Relaxed structures from a DFT study of Ruddlesden-Popper Ba2TiO4; (001) film at 0% biaxial strain

They can include metastable forms, forms that only their symmetry keeps from distorting, and reference structures, such as a clean host or a free molecule. Many lattices were held, and may come from another functional. Learned potentials proposed many of the starting structures, and made any amorphous part.

A crystal, started in the Ruddlesden–Popper n = 1 structure (Ba2TiO4), relaxed in PBEsol while clamped as a (001) film:
{"group": "Fmm2", "cell": {"a": 5.637, "b": 13.199, "c": 5.637}, "sites": [["Ba", "8c", 0, 0.1446, 0.5021], ["O", "8c", 0, 0.1491, 0.9946], ["O", "8d", 0.248, 0, 0.2455], ["Ti", "4a", 0, 0, 0.0084]]}

A crystal, started in the Ruddlesden–Popper n = 1 structure (Ba2TiO4), relaxed in r2SCAN+rVV10 while clamped as a (001) film:
{"group": "Fmm2", "cell": {"a": 5.657, "b": 13.276, "c": 5.657}, "sites": [["Ba", "8c", 0, 0.1452, 0.5022], ["O", "8c", 0, 0.1484, 0.9947], ["O", "8d", 0.2474, 0, 0.2446], ["Ti", "4a", 0, 0, 0.0099]]}

A crystal, started in the Ruddlesden–Popper n = 1 structure (Ba2TiO4), relaxed in LDA while clamped as a (001) film:
{"group": "I4/mmm", "cell": {"a": 3.944, "c": 13.094}, "sites": [["Ba", "4e", 0, 0, 0.3551], ["O", "4c", 0, 0.5, 0], ["O", "4e", 0, 0, 0.1494], ["Ti", "2a", 0, 0, 0]]}
